Relaxed structures: In3Ga on amorphous ZrO2

The learned potential PET-MAD made the oxide and the electrode by melting and quenching. DFT then relaxed the atoms toward forces of 0.1 eV/Å.

A periodic stack of oxide and electrode (Ga13In37O84Zr42), relaxed in r2SCAN:
176
Lattice="10.5 0 0 0 10.5 0 0 0 27.4373" pbc="T T T"
Zr 3.647 2.94 0.085
Zr 1.332 6.33 0.297
Zr 9.623 9.719 0.614
O 8.269 8.027 0.719
Zr 10.248 2.75 0.837
Zr 6.999 1.434 0.993
O 0.715 4.602 1.107
O 0.469 8.11 1.143
O 0.465 0.775 1.209
O 3.741 0.866 1.184
O 5.486 3.121 1.21
O 5.297 8.516 1.235
O 8.22 3.203 1.395
Zr 6.945 4.813 1.818
O 5.076 5.998 1.822
O 7.939 10.252 1.761
O 2.835 3.067 2.036
O 2.815 9.153 2.134
O 2.341 6.436 2.176
Zr 2.126 0.568 2.417
Zr 7.297 8.369 2.401
Zr 4.08 7.6 2.723
O 7.811 6.337 2.845
O 0.14 2.883 2.94
O 6.154 1.295 2.971
Zr 1.565 4.45 3.168
Zr 1.008 7.963 3.158
Zr 4.612 2.811 3.256
O 9.129 8.437 3.43
O 0.251 6.065 3.577
O 0.82 9.989 3.626
O 6.195 4.182 3.658
O 5.725 8.164 3.869
O 3.154 1.29 4.02
O 8.839 1.068 4.054
O 3.442 4.405 4.156
O 2.745 7.769 4.369
Zr 9.05 6.57 4.595
Zr 6.875 1.01 4.892
Zr 9.812 2.746 4.898
O 8.821 4.592 4.884
Zr 9.771 9.977 5.022
O 1.119 3.787 5.116
O 5.222 2.359 5.217
O 0.149 8.016 5.415
O 7.789 9.635 5.498
Zr 6.707 4.329 5.632
O 7.247 6.57 5.707
O 5.369 10.332 5.838
Zr 3.631 0.89 5.936
O 7.762 2.55 5.878
Zr 6.09 8.306 5.948
O 10.466 1.113 6.047
Zr 3.047 4.286 6.178
Zr 2.372 7.875 6.329
O 5.021 4.71 6.602
O 4.338 7.828 6.622
O 2.363 9.97 6.653
O 2.19 5.954 6.848
O 2.984 2.427 6.98
In 0.8 0.626 8.055
In 8.515 4.615 8.619
In 9.855 8.643 8.937
In 6.85 9.235 8.932
In 5.57 4.476 9.243
In 0.513 3.141 9.599
In 2.641 5.196 9.67
In 6.541 1.605 10.084
Ga 0.012 6.054 10.119
In 4.808 7.201 10.3
In 2.003 8.211 10.296
In 7.707 6.704 10.653
In 3.709 2.551 10.949
In 4.388 10.049 11.075
In 1.485 0.535 11.21
Ga 8.136 3.797 11.384
Ga 7.281 9.361 11.646
Ga 9.97 8.593 11.785
In 9.124 1.076 11.918
Ga 5.857 5.202 12.479
In 0.556 3.498 12.565
Ga 3.154 4.868 12.623
Ga 1.102 6.48 12.784
Ga 6.211 2.377 12.867
In 8.88 5.788 13.331
In 4.249 7.538 13.319
Ga 5.67 10.298 13.733
In 3.077 0.815 14.043
In 0.913 9.337 14.014
In 8.209 8.921 14.373
In 4.435 3.519 14.714
In 10.118 1.489 14.946
In 6.36 6.035 15.14
Ga 7.194 1.437 15.336
In 0.635 4.615 15.476
In 1.827 7.236 15.883
In 4.875 8.65 16.015
Ga 9.142 6.597 16.309
In 8.496 3.799 16.388
Ga 10.02 9.014 16.654
In 4.702 1.154 16.827
In 1.927 2.409 16.895
In 3.336 5.022 17.056
In 2.069 10.041 17.121
Ga 5.859 4.003 17.217
In 7.361 9.786 17.351
In 9.699 1.17 17.919
In 6.676 6.872 17.933
In 3.565 7.7 18.427
In 6.673 1.838 18.995
O 6.859 3.547 20.428
O 4.92 5.817 20.758
O 5.758 0.734 20.904
O 8.702 5.801 20.943
O 3.705 2.618 21.148
Zr 6.855 6.786 21.147
O 1.244 7.751 21.139
O 7.35 8.677 21.243
O 2.117 5.31 21.322
O 8.42 1.693 21.446
Zr 5.22 3.926 21.536
Zr 0.163 6.047 21.478
O 0.046 3.868 21.575
Zr 3.417 6.994 21.688
O 1.758 1.082 21.786
Zr 8.475 3.632 21.783
O 3.24 9.278 21.795
Zr 1.106 9.67 21.864
Zr 7.378 0.083 21.983
Zr 4.004 0.643 21.964
Zr 2.01 3.361 22.187
O 9.603 9.784 22.216
O 5.343 7.479 22.519
O 6.804 5.058 22.598
O 3.779 4.48 22.978
O 5.941 2.755 23.259
O 10.36 6.261 23.361
O 5.642 10.364 23.376
O 3.015 7.005 23.696
O 3.428 1.431 23.793
O 8.849 3.543 23.839
O 1.081 9.223 23.856
O 7.998 0.568 24.092
O 1.528 3.788 24.182
Zr 5.748 8.373 24.237
Zr 9.472 9.647 24.234
O 7.821 8.33 24.323
Zr 6.479 4.452 24.569
Zr 3.2 5.027 24.824
O 10.486 0.929 24.872
Zr 5.388 1.509 24.883
Zr 10.145 5.082 24.999
O 8.082 5.626 25.047
O 5.135 5.981 25.078
Zr 2.33 8.241 25.187
O 4.124 9.205 25.16
Zr 1.958 1.229 25.346
Zr 8.822 2.086 25.296
O 4.522 3.472 25.464
O 1.594 6.216 25.619
O 6.915 2.713 25.737
O 3.877 1.241 26.243
O 9.577 8.975 26.185
O 9.87 3.497 26.327
Zr 8.135 7.281 26.281
O 6.136 7.969 26.257
O 2.033 9.992 26.37
O 9.934 6.269 26.676
O 1.733 2.486 26.892
O 6.014 0.404 26.974
O 3.376 5.039 27.109
O 3.203 7.715 27.094
O 8.846 1.181 27.259
Zr 5.005 6.535 27.257
Zr 4.149 9.833 27.349
O 6.888 5.69 27.41

A periodic stack of oxide and electrode (Ga13In37O84Zr42), relaxed in r2SCAN:
176
Lattice="10.5 0 0 0 10.5 0 0 0 27.6231" pbc="T T T"
Zr 2.211 3.166 0.095
Zr 6.83 5.716 0.22
O 6.006 9.711 0.202
Zr 7.265 1.002 0.308
O 3.134 1.293 0.419
Zr 9.484 3.331 0.504
O 0.737 4.632 0.756
O 2.863 6.447 1.163
O 0.165 7.263 1.231
Zr 9.131 8.817 1.293
O 0.361 2.156 1.407
O 8.707 5.148 1.41
O 7.827 2.755 1.52
Zr 2.084 8.475 1.618
O 5.823 1.196 1.895
O 3.443 3.396 1.872
O 5.919 5.088 1.919
O 0.447 9.701 1.941
O 8.479 0.178 2.126
O 3.542 9.825 2.288
Zr 3.908 1.441 2.413
Zr 3.82 5.285 2.578
Zr 0.11 5.699 2.612
O 8.058 7.789 2.555
Zr 10.481 0.923 2.969
Zr 7.487 4.277 3.027
O 1.985 1.413 3.432
O 1.829 5.015 3.535
O 2.361 7.87 3.506
O 4.713 6.866 3.568
O 6.087 9.569 3.598
Zr 7.123 0.879 3.687
O 6.284 2.935 3.826
O 8.974 1.971 3.93
O 9.393 4.631 3.87
Zr 4.234 8.898 4.098
O 10.416 7.024 4.199
O 4.356 1.031 4.447
Zr 7.308 8.096 4.398
O 4.162 4.356 4.493
O 7.168 5.845 4.56
O 8.312 9.846 4.751
O 0.344 0.13 4.977
Zr 2.259 0.952 5.34
Zr 1.587 7.475 5.418
Zr 2.132 4.273 5.454
Zr 5.124 6.011 5.508
O 2.875 9.457 5.492
O 0.753 2.749 5.584
Zr 9.226 5.774 5.638
O 5.566 7.983 5.621
O 7.067 1.608 5.725
Zr 5.276 2.693 5.651
Zr 9.223 2.3 5.958
O 3.138 6.238 5.998
O 8.511 7.621 6.107
O 3.22 2.604 6.214
O 0.697 5.571 6.165
Zr 9.558 9.543 6.337
O 5.707 4.427 6.636
O 8.694 4.103 6.67
O 0.635 8.47 6.792
O 9.463 0.848 7.247
In 6.991 4.042 8.533
In 5.65 1.249 8.578
In 7.98 9.947 9.052
In 1.822 2.359 9.739
In 2.858 10.005 10.025
In 10.316 8.346 10.232
In 6.896 6.5 10.385
Ga 10.317 0.591 11.009
In 7.54 1.64 11.122
In 4.66 2.32 11.362
Ga 4.592 5.181 11.44
In 9.652 5.82 11.532
In 1.903 4.637 11.603
In 2.893 7.506 11.696
In 7.103 9.102 11.764
Ga 4.557 9.992 12.281
In 9.952 2.991 12.363
In 7.178 4.34 12.534
Ga 0.92 9.326 12.742
In 2.232 1.423 12.781
In 5.452 7.176 13.245
In 8.992 0.169 13.645
In 8.672 7.561 13.703
Ga 0.923 6.5 13.77
In 6.162 1.367 14.064
In 4.002 3.916 14.076
Ga 1.051 3.917 14.531
In 3.81 9.719 14.933
In 7.398 4.195 15.411
In 0.855 9.473 15.534
Ga 2.033 1.65 15.81
In 9.65 2.235 15.957
In 2.404 7.039 16.201
In 5.486 7.011 16.247
Ga 8.262 7.661 16.544
In 10.037 5.389 16.636
Ga 2.41 4.38 16.723
In 6.432 9.864 16.654
Ga 4.974 3.84 16.776
Ga 4.325 1.175 17.224
Ga 9.147 10.269 17.199
In 7.113 2.076 17.79
In 0.198 7.934 18.072
In 3.87 8.985 18.243
In 7.276 5.364 18.263
In 1.529 0.428 18.375
In 0.595 3.483 18.602
In 4.202 5.918 18.742
Ga 3.42 3.021 18.916
In 9.316 1.462 19.743
O 7.883 8.72 20.438
O 0.858 5.168 20.525
O 4.467 9.589 20.473
O 1.432 8.323 21.123
Zr 9.705 8.419 21.132
O 5.751 3.142 21.229
Zr 2.325 6.417 21.19
O 9.691 0.002 21.405
O 8.895 3.153 21.389
Zr 6.223 9.222 21.406
O 9.078 6.437 21.88
Zr 2.948 9.595 21.918
Zr 10.122 4.648 22.002
Zr 4.009 2.967 22.081
O 3.155 4.789 22.215
O 2.878 1.245 22.294
O 3.61 7.585 22.306
O 7.019 0.345 22.375
Zr 7.204 3.164 22.616
O 6.432 7.591 22.58
O 1.157 6.274 23.08
O 4.765 9.688 23.083
O 9.722 8.699 23.203
Zr 8.959 0.114 23.317
O 0.7 3.584 23.498
O 1.77 9.764 23.633
O 5.462 2.345 23.662
O 8.764 4.416 23.655
O 6.338 4.739 23.655
Zr 7.93 6.347 23.683
Zr 4.828 7.681 24.014
O 8.031 1.942 24.084
O 3.267 3.143 24.181
Zr 2.179 4.873 24.196
O 10.44 1.086 24.29
Zr 2.01 1.334 24.265
Zr 5.883 0.449 24.361
Zr 0.893 8.005 24.474
O 7.583 9.824 24.745
O 4.174 5.697 24.817
O 9.499 6.741 24.914
Zr 9.628 2.917 25.014
O 6.654 7.083 25.049
O 2.949 7.786 25.002
Zr 5.16 3.894 25.204
O 3.528 0.658 25.308
O 5.198 9.182 25.482
O 1.514 5.834 25.889
O 1.185 2.645 26.014
O 5.9 1.302 26.316
O 9.479 4.483 26.373
O 0.446 8.245 26.36
Zr 7.032 8.648 26.374
O 6.54 4.279 26.568
Zr 3.403 6.643 26.73
O 8.787 2.014 26.761
O 3.608 4.274 26.788
Zr 10.221 6.36 26.85
Zr 4.204 10.326 27.049
O 5.356 6.912 27.292
O 8.449 9.86 27.317
O 8.25 7.24 27.431
O 3.084 8.671 27.467

A periodic stack of oxide and electrode (Ga13In37O84Zr42), relaxed in r2SCAN:
176
Lattice="10.5 0 0 0 10.5 0 0 0 27.4228" pbc="T T T"
O 2.599 2.428 0.105
Zr 3.864 4.194 0.314
Zr 7.377 9.633 0.305
Zr 7.247 2.289 0.445
O 9.004 3.602 0.429
O 5.571 5.405 0.531
O 1.472 8.312 0.614
O 5.137 2.487 0.692
O 0.613 0.961 1.012
O 2.545 5.595 0.973
O 9.489 9.119 1.093
O 5.862 0.235 1.328
O 8.393 0.821 1.31
O 3.056 10.491 1.321
O 7.937 5.885 1.789
Zr 5.907 6.957 1.832
O 0.849 3.455 1.858
O 0.015 6.036 1.93
O 4.43 8.304 1.934
Zr 2.292 1.817 2.225
O 7.198 3.189 2.288
O 7.109 8.604 2.289
O 3.565 3.667 2.434
Zr 2.281 8.842 2.391
Zr 9.173 7.54 2.453
Zr 9.831 0.341 2.636
Zr 9.128 4.109 2.656
Zr 1.895 5.019 3.009
Zr 5.442 2.576 3.093
Zr 5.308 9.851 3.206
O 1.462 0.215 3.254
O 0.241 8.648 3.324
O 4.005 1.111 3.355
O 2.338 7.003 3.355
O 9.677 2.204 3.517
O 5.723 6.402 3.702
O 6.456 0.946 3.924
O 0.121 4.642 4.192
O 3.52 9.214 4.197
O 8.877 10.122 4.244
O 2.034 2.529 4.345
O 8.053 4.503 4.342
O 8.69 7.291 4.446
O 5.372 3.545 4.785
O 2.775 5.141 4.965
O 6.16 9.111 5.029
Zr 2.504 0.372 5.139
Zr 0.207 2.689 5.387
Zr 6.238 7.115 5.426
Zr 2.651 7.267 5.353
Zr 10.246 8.963 5.465
Zr 7.482 0.079 5.593
Zr 9.401 5.683 5.606
O 0.437 0.707 5.718
O 0.481 6.963 5.877
Zr 3.526 3.475 6.039
O 1.788 9.087 5.996
Zr 7.013 3.751 6.095
O 4.438 7.103 6.201
O 3.679 1.476 6.255
O 7.394 1.851 6.468
O 9.308 3.823 6.455
O 7.435 5.835 6.495
O 8.684 9.309 6.645
O 1.603 3.37 6.81
O 5.173 3.931 7.242
Ga 1.091 3.061 8.679
In 10.235 0.629 9.024
Ga 5.425 3.692 9.166
In 4.796 0.802 9.424
In 7.661 2.18 9.533
In 1.761 5.687 9.723
In 3.649 8.647 9.676
In 9.42 4.39 10.079
In 0.474 8.45 10.176
Ga 3.095 2.837 10.258
In 7.553 9.821 10.519
Ga 8.466 7.02 10.621
Ga 4.385 5.216 10.894
Ga 5.911 7.412 10.97
In 2.004 0.349 11.261
In 9.534 1.252 11.962
Ga 2.907 7.282 11.989
In 1.067 3.375 12.052
In 7.114 4.859 12.322
In 4.978 10.115 12.271
In 0.12 6.279 12.444
Ga 6.747 1.963 12.565
Ga 4.326 3.376 12.739
In 9.105 8.821 13.003
Ga 3.27 1.36 13.869
In 5.919 7.686 13.916
In 9.366 3.851 14.243
In 1.192 9.942 14.21
In 2.167 4.608 14.403
Ga 5.013 5.088 14.789
In 9.089 0.979 14.929
In 3.083 7.562 14.855
In 5.999 0.347 15.094
Ga 7.902 5.967 15.248
In 0.092 7.177 15.325
In 6.689 3.127 15.674
In 7.976 8.83 15.858
In 3.528 2.448 16.461
In 0.551 3.443 16.735
In 3.766 9.816 16.663
In 0.98 0.51 17.003
In 3.157 5.462 17.146
In 5.789 6.766 17.059
In 8.537 1.601 17.771
In 8.474 4.676 17.803
Ga 9.962 8.834 17.793
In 0.577 6.297 18.237
In 5.6 1.583 18.465
In 6.2 9.103 18.761
In 8.272 7.186 19.394
O 1.223 6.458 20.439
O 6.414 3.855 20.571
O 4.548 1.509 20.669
O 3.593 4.707 20.774
O 4.02 8.021 20.905
O 2.174 10.199 21.016
Zr 4.158 10.04 21.227
O 9.794 8.691 21.361
Zr 4.704 3.315 21.509
Zr 2.977 6.497 21.471
Zr 7.379 5.161 21.597
O 0.139 1.762 21.714
O 9.312 4.786 21.872
Zr 10.402 6.691 21.925
Zr 0.447 10.277 21.915
O 6.496 6.889 22.331
Zr 7.807 8.678 22.306
O 6.019 9.707 22.284
Zr 10.447 3.329 22.847
O 1.614 7.747 22.798
O 1.135 5.136 22.975
O 6.127 4.35 23.169
O 8.873 10.265 23.199
O 3.811 5.861 23.331
O 3.767 10.496 23.252
O 3.88 2.885 23.397
O 9.079 7.272 23.455
O 1.212 10.308 23.772
O 6.612 1.368 23.984
O 9.066 2.797 24.1
Zr 5.598 6.689 24.063
O 1.447 2.863 24.269
Zr 2.599 1.215 24.408
O 4.302 8.239 24.437
O 6.973 8.548 24.356
Zr 5.496 10.065 24.364
Zr 2.48 4.742 24.509
Zr 2.231 8.449 24.568
Zr 5.651 3.04 24.674
Zr 8.584 0.98 24.752
O 7.132 6.084 25.252
O 4.439 1.355 25.419
Zr 8.694 7.674 25.375
O 2.335 6.581 25.535
O 4.165 4.255 25.697
O 0.402 8.178 25.692
O 10.345 1.274 26.037
O 2.405 10.214 25.982
O 8.884 9.619 26.072
O 6.885 3.612 26.256
O 1.197 4.466 26.334
O 7.253 0.921 26.402
O 5.466 9.611 26.463
O 9.494 6.172 26.598
Zr 0.324 9.899 26.939
Zr 7.634 5.375 27.124
Zr 1.008 6.456 27.161
Zr 4.329 0.522 27.334
Zr 0.463 2.833 27.275
O 7.336 7.612 27.283

A periodic stack of oxide and electrode (Ga13In37O84Zr42), relaxed in r2SCAN:
176
Lattice="10.5 0 0 0 10.5 0 0 0 27.3748" pbc="T T T"
Zr 0.257 6.984 0.017
O 5.929 3.655 0.135
Zr 7.096 8.504 0.138
Zr 3.498 9.363 0.143
Zr 7.557 5.117 0.228
O 8.497 2.928 0.274
O 7.958 10.341 0.255
Zr 6.654 1.642 0.375
Zr 4.028 5.685 0.534
O 2.039 5.875 0.686
O 10.275 1.124 1.058
O 8.154 7.08 1.212
O 0.45 3.599 1.345
O 3.715 7.713 1.351
O 10.353 8.886 1.394
O 2.48 10.396 1.472
O 5.102 1.241 1.73
O 3.335 3.988 1.786
O 0.069 6.346 2.016
O 5.971 8.888 1.964
O 7.89 4.454 2.172
O 5.386 5.928 2.169
O 7.521 1.586 2.305
Zr 9.192 2.761 2.291
Zr 0.802 0.008 2.548
Zr 1.481 4.922 2.518
Zr 3.808 2.265 2.883
Zr 9.357 7.671 3.022
Zr 4.678 7.591 3.134
Zr 6.533 0.012 3.192
O 8.327 9.47 3.377
O 9.97 1.33 3.644
O 2.066 1.41 3.58
Zr 6.598 4.967 3.606
O 2.797 6.502 3.674
O 10.191 3.937 3.753
O 5.117 3.526 3.924
O 0.323 9.097 4.047
O 7.865 6.583 4.11
O 4.913 0.947 4.337
O 2.336 3.857 4.33
O 5.801 8.873 4.473
O 10.439 6.562 4.645
O 5.326 6.264 4.798
Zr 0.715 2.491 4.957
O 7.562 3.825 4.995
O 3.049 9.037 5.022
O 7.383 0.84 5.053
Zr 1.653 7.588 5.172
Zr 9.172 10.381 5.169
Zr 3.702 5.01 5.34
Zr 9.274 5.044 5.488
Zr 5.94 2.394 5.674
Zr 6.977 7.541 5.939
Zr 4.639 9.84 5.891
O 0.109 0.948 6.077
O 8.459 8.808 6.17
O 0.02 3.839 6.328
O 2.605 6.285 6.366
O 4.713 3.782 6.48
O 8.027 6.043 6.77
O 4.953 1.025 6.925
O 5.515 8.442 7.02
In 0.302 8.399 7.937
In 7.681 2.537 8.468
In 4.354 6.607 8.626
In 7.119 5.358 8.876
In 9.504 0.36 9.15
In 5.045 1.367 9.143
In 9.558 6.742 10.062
In 3.935 3.749 10.428
In 1.628 5.461 10.377
In 9.765 3.473 10.464
Ga 3.694 9.992 10.509
In 6.691 7.862 10.65
In 1.045 9.143 10.874
In 1.714 1.67 11.024
Ga 3.445 7.454 11.231
In 6.963 0.134 11.36
In 6.846 3.086 11.605
Ga 5.387 5.662 11.816
Ga 9.644 0.551 11.949
Ga 9.123 8.474 12.422
In 8.301 5.597 12.476
In 4.422 1.585 12.589
Ga 4.649 9.217 12.847
In 1.021 6.976 13.072
In 2.05 4.05 13.222
In 9.584 2.949 13.475
In 6.724 7.949 14.009
In 4.798 5.154 14.388
In 0.364 0.236 14.49
In 2.854 9.072 14.928
In 6.145 2.275 15.074
In 3.147 1.624 15.347
In 9.163 5.558 15.382
Ga 8.073 0.113 15.746
Ga 9.689 8.401 15.672
In 1.672 6.234 16.073
Ga 8.704 2.854 16.17
In 0.975 3.435 16.369
In 5.403 10.041 16.532
Ga 7.21 7.607 16.747
Ga 3.697 4.284 16.86
In 6.625 4.802 16.951
In 4.407 7.194 16.961
In 10.484 0.876 17.409
In 1.528 8.62 17.712
Ga 5.045 2.257 17.795
Ga 7.471 1.631 18.174
In 9.792 6.545 18.193
In 2.912 0.629 18.252
In 8.511 9.407 18.586
O 5.352 6.936 20.847
O 0.39 9.644 20.796
O 0.47 2.668 20.875
O 7.232 1.933 20.956
O 7.715 5.322 20.992
O 5.593 9.889 21.149
O 2.865 0.916 21.16
O 0.172 6.245 21.177
O 2.842 7.81 21.435
Zr 7.421 10.476 21.41
O 4.804 3.96 21.46
Zr 6.858 3.645 21.737
Zr 0.701 0.9 21.773
Zr 0.814 8.067 21.831
Zr 0.187 4.389 21.862
Zr 3.969 6.046 21.898
Zr 7.06 6.903 21.871
O 8.2 8.607 22.109
Zr 3.812 9.71 22.061
Zr 3.422 2.621 22.217
O 2.338 4.515 22.169
O 9.291 0.82 22.486
O 8.793 3.754 22.826
O 1.926 9.6 23.086
O 5.625 6.012 23.204
O 1.624 2.011 23.301
O 4.185 0.927 23.4
O 7.026 0.028 23.52
O 6.475 2.908 23.587
O 0.37 4.917 23.819
O 3.162 6.62 23.802
O 8.139 6.651 23.786
O 0.069 8.134 23.776
O 4.631 8.791 23.767
Zr 8.299 1.727 24.076
O 3.696 3.405 24.128
Zr 8.609 8.748 24.231
Zr 2.228 4.942 24.628
Zr 8.959 5.011 24.626
Zr 2.111 8.325 24.812
Zr 5.396 10.471 24.931
Zr 5.218 7.016 25.027
O 9.169 0.027 25.097
Zr 2.564 1.604 25.105
O 9.432 2.957 25.2
O 6.698 8.554 25.313
Zr 5.466 3.429 25.353
O 7.15 4.711 25.528
O 3.148 10.127 25.545
O 6.835 1.566 25.671
O 1.326 6.489 25.651
O 4.223 5.144 25.876
O 4.408 1.792 26.027
O 1.778 3.432 25.976
O 3.714 7.716 26.148
O 0.873 1.032 26.153
O 9.137 8.208 26.342
O 9.469 5.388 26.666
O 1.26 8.8 26.669
Zr 0.057 2.763 26.888
O 6.047 6.63 27.015
O 5.387 9.963 26.984
Zr 9.995 10.082 26.96

A periodic stack of oxide and electrode (Ga13In37O84Zr42), relaxed in r2SCAN:
176
Lattice="10.5 0 0 0 10.5 0 0 0 27.1653" pbc="T T T"
Zr 2.323 8.187 0.05
Zr 9.959 0.491 0.18
Zr 2.603 2.946 0.239
Zr 7.926 3.225 0.389
Zr 10.082 5.95 0.577
O 1.001 9.709 0.682
O 1.049 1.77 1.037
O 3.873 6.861 1.021
O 3.523 9.415 1.019
O 6.187 10.015 1.005
O 3.855 4.303 1.127
O 1.251 4.342 1.155
O 1.237 6.901 1.196
O 3.72 1.528 1.278
O 6.485 7.45 1.29
O 6.339 2.097 1.448
O 6.464 4.733 1.444
O 8.983 1.794 1.67
O 9.129 4.471 1.667
O 8.889 9.724 1.657
Zr 2.233 0.292 2.109
O 9.245 7.017 2.125
Zr 2.655 5.572 2.287
Zr 4.812 8.521 2.348
Zr 7.42 0.442 2.48
Zr 0.091 3.039 2.568
Zr 7.424 6.266 2.708
Zr 5.702 3.332 3.016
Zr 9.663 8.65 3.332
O 3.169 7.381 3.399
O 0.95 9.64 3.416
O 1.613 1.867 3.472
O 6.018 9.747 3.537
O 3.523 9.972 3.512
O 1.037 4.865 3.583
O 5.727 7.152 3.664
O 7.085 2.007 3.824
O 3.984 4.763 3.829
O 6.87 4.728 4.058
O 4.48 2.158 4.197
O 8.481 10.131 4.248
O 8.147 7.547 4.252
O 9.775 2.429 4.354
O 0.402 7.541 4.744
Zr 2.204 8.62 4.787
Zr 4.5 6.454 5.216
Zr 6.733 8.658 5.181
Zr 4.448 0.324 5.288
Zr 0.898 1.615 5.444
Zr 0.702 5.584 5.396
Zr 8.151 1.446 5.558
O 4.451 8.661 5.554
Zr 3.706 3.381 5.674
O 9.292 5.209 5.665
O 2.258 10.498 5.689
O 2.555 6.581 5.838
O 1.664 3.489 5.944
O 6.454 0.1 5.992
Zr 7.372 4.957 6.105
O 6.349 6.876 6.17
O 4.988 4.731 6.308
O 9.863 0.969 6.484
O 7.431 3.034 6.515
O 4.035 1.736 6.672
In 8.82 6.15 8.596
In 1.181 5.511 8.913
In 2.095 8.643 8.893
In 5.607 0.761 9.035
In 7.752 8.914 8.952
In 7.615 3.504 9.59
In 4.808 3.631 10.365
In 8.824 0.993 10.457
In 3.547 6.386 10.478
In 6.506 6.456 10.528
In 10.162 7.885 10.772
Ga 4.168 9.133 10.808
In 1.184 0.428 10.895
In 1.77 3.334 11.081
In 9.386 4.933 11.542
In 6.819 9.53 11.738
In 3.904 1.212 11.937
Ga 6.716 2.003 12.201
Ga 1.347 5.954 12.268
In 2.095 8.624 12.644
Ga 6.66 4.628 12.772
Ga 8.113 7.151 12.921
In 9.954 2.413 12.973
In 9.666 9.739 13.092
In 3.816 4.579 13.162
In 5.088 7.456 13.235
In 5.803 10.493 14.337
In 2.739 0.661 14.702
In 7.352 2.616 15.008
In 0.49 5.533 15.003
Ga 8.019 5.633 15.162
Ga 0.791 2.701 15.46
Ga 3.484 3.405 15.703
Ga 9.166 8.073 15.654
In 9.493 0.571 15.866
Ga 5.581 7.285 16.08
In 1.403 8.699 16.071
In 3.063 6.257 16.433
Ga 5.798 4.63 16.547
Ga 4.159 9.383 16.704
Ga 7.08 9.483 16.712
In 5.223 1.542 16.987
In 9.12 3.737 17.207
In 1.904 0.877 17.655
In 1.731 3.999 17.896
In 7.665 6.683 17.905
In 0.174 6.747 18.246
In 7.801 1.387 18.504
In 9.986 9.694 18.657
In 4.695 3.792 19.043
O 2.778 0.613 20.154
O 0.159 6.721 20.529
O 3.337 7.686 20.647
Zr 2.347 2.496 20.721
O 7.552 1.459 20.771
O 2.315 4.655 21.009
O 5.239 5.176 20.987
O 0.359 2.814 21.081
O 8.862 4.405 21.13
O 7.215 7.231 21.143
Zr 3.381 9.543 21.256
O 5.445 9.995 21.291
Zr 0.332 5.001 21.606
Zr 7.126 5.343 21.699
Zr 3.619 6.072 21.798
Zr 8.884 2.438 21.88
O 3.906 2.305 22.022
O 1.412 9.505 21.999
Zr 5.857 1.411 22.123
Zr 10.458 8.061 22.062
O 8.791 9.151 22.147
Zr 6.742 8.716 22.315
O 6.844 3.256 22.362
O 1.695 6.649 22.805
O 9.549 6.38 22.985
O 4.978 7.609 23.001
O 9.893 1.101 23.14
O 7.075 0.2 23.257
O 3.594 9.878 23.311
O 0.623 4.212 23.46
O 3.459 4.839 23.561
O 1.887 1.745 23.707
O 7.038 5.512 23.709
O 8.744 3.145 23.947
O 5.395 2.123 24.03
Zr 1.611 10.231 23.959
Zr 3.534 2.878 24.137
O 0.016 8.816 24.096
Zr 8.895 10.087 24.16
O 7.654 8.262 24.399
Zr 6.779 3.579 24.55
Zr 1.762 5.614 24.555
Zr 0.077 2.579 24.669
Zr 8.593 6.405 24.788
Zr 4.338 8.426 24.751
O 0.264 0.568 25.437
O 2.559 9.302 25.513
O 1.935 3.682 25.57
O 3.025 6.872 25.635
O 5.066 4.307 25.684
O 0.045 5.882 25.713
O 5.464 9.824 25.736
O 3.659 1.822 25.972
O 5.711 7.255 25.952
O 7.815 4.757 26.121
O 6.821 2.162 26.17
O 8.397 10.183 26.192
O 9.608 2.577 26.504
O 8.669 7.268 26.707
Zr 7.088 8.63 26.75
Zr 5.275 1.026 26.927
Zr 5.255 5.641 27.117
